Relaxed structures: GaN/In0.1875Al0.625Ga0.1875N on GaN(10−10)

Each layer is strained to the substrate's lattice, and an alloy is one quasirandom cell.

A superlattice of the two layers (Al20Ga38In6N64), relaxed in r2SCAN:
128
Lattice="10.362 0 0 0 6.364 0 0 0 22.1053" pbc="T T T"
N 5.846 1.587 0.823
N 5.83 4.774 0.824
N 0.631 1.575 0.939
Ga 3.879 1.561 0.923
Ga 9.042 1.587 0.896
N 0.653 4.795 0.895
Ga 3.866 4.802 0.912
Ga 9.058 4.775 0.915
N 8.41 -0.001 1.825
Ga 1.284 3.188 1.813
N 3.245 3.182 1.808
Ga 6.459 3.183 1.782
N 8.414 3.181 1.82
Ga 1.287 6.362 1.849
Ga 6.46 6.36 1.792
N 3.241 -0.001 1.871
N 5.83 3.183 3.633
N 5.834 6.362 3.642
N 0.654 3.186 3.657
Ga 3.878 3.184 3.658
Ga 9.059 3.183 3.654
N 0.645 6.362 3.676
Ga 3.884 6.363 3.688
Ga 9.055 6.363 3.659
Ga 1.291 1.592 4.578
N 3.244 1.596 4.589
Ga 6.469 1.593 4.567
N 8.419 1.593 4.565
Ga 1.289 4.774 4.587
N 3.243 4.769 4.593
Ga 6.471 4.771 4.572
N 8.422 4.772 4.579
N 0.654 1.588 6.413
Ga 3.882 1.59 6.426
N 5.832 1.59 6.412
Ga 9.063 1.591 6.393
N 0.65 4.781 6.422
Ga 3.884 4.775 6.429
N 5.838 4.775 6.422
Ga 9.058 4.776 6.42
N 8.426 0.018 7.324
Ga 1.291 3.183 7.318
N 3.244 3.183 7.337
Ga 6.474 3.177 7.343
N 8.422 3.168 7.314
Ga 1.291 0.004 7.35
N 3.245 0 7.358
Ga 6.472 0.005 7.352
N 0.653 3.192 9.139
Ga 9.059 3.166 9.146
N 0.666 0.002 9.204
Ga 3.879 0.006 9.204
N 5.829 0.018 9.201
Ga 9.063 0.023 9.16
Ga 3.887 3.175 9.166
N 5.834 3.164 9.189
N 8.361 4.775 9.939
Ga 1.269 1.629 10.105
N 3.232 1.61 10.107
Ga 6.49 1.595 10.142
Ga 1.347 4.748 10.075
N 3.31 4.752 10.139
Ga 6.434 4.77 10.11
N 8.448 1.596 10.161
Ga 3.938 1.628 11.92
N 0.55 1.76 11.912
N 0.777 4.625 11.901
Al 3.935 4.734 11.932
In 9.034 4.745 11.927
N 5.886 1.597 12.016
Al 9.015 1.62 11.981
N 5.866 4.763 12.022
N 3.391 6.333 12.697
In 1.285 0.035 12.868
Al 6.501 0.012 12.901
N 8.406 0.119 12.945
N 8.303 3.062 12.939
Al 1.336 3.169 12.886
N 3.27 3.208 12.92
Al 6.431 3.169 12.938
Al 8.997 0.017 14.746
N 0.678 3.141 14.696
Al 3.873 3.176 14.749
Ga 9.056 3.171 14.72
N 6.053 6.349 14.746
In 3.935 6.35 14.72
N 5.807 3.188 14.759
N 0.557 0.054 14.856
N 8.341 1.582 15.543
Al 6.473 1.605 15.645
Al 1.303 1.6 15.659
N 3.21 1.699 15.711
N 3.182 4.647 15.687
Ga 1.223 4.775 15.671
Al 6.519 4.752 15.656
N 8.429 4.789 15.678
N 0.791 1.471 17.436
Al 3.92 1.579 17.471
N 5.869 1.581 17.485
In 9.043 1.561 17.517
Ga 3.938 4.775 17.469
N 5.903 4.771 17.469
Al 9.001 4.792 17.511
N 0.536 4.917 17.482
N 3.406 3.147 18.305
N 3.27 0.022 18.427
Al 6.49 3.194 18.403
Al 6.418 6.344 18.422
Al 1.329 6.354 18.407
In 1.296 3.218 18.464
N 8.397 3.311 18.505
N 8.29 6.222 18.485
N 0.658 6.324 20.206
N 5.801 6.355 20.246
In 3.942 3.184 20.323
N 6.06 3.181 20.251
Al 8.988 3.206 20.31
Ga 9.047 6.33 20.263
Al 3.864 6.356 20.256
N 0.543 3.22 20.452
Al 6.5 1.562 21.14
N 8.4 1.595 21.147
N 3.189 1.446 21.221
Ga 1.239 1.555 21.208
Al 1.238 4.807 21.214
Al 6.499 4.793 21.151
N 8.386 4.76 21.205
N 3.132 4.911 21.212
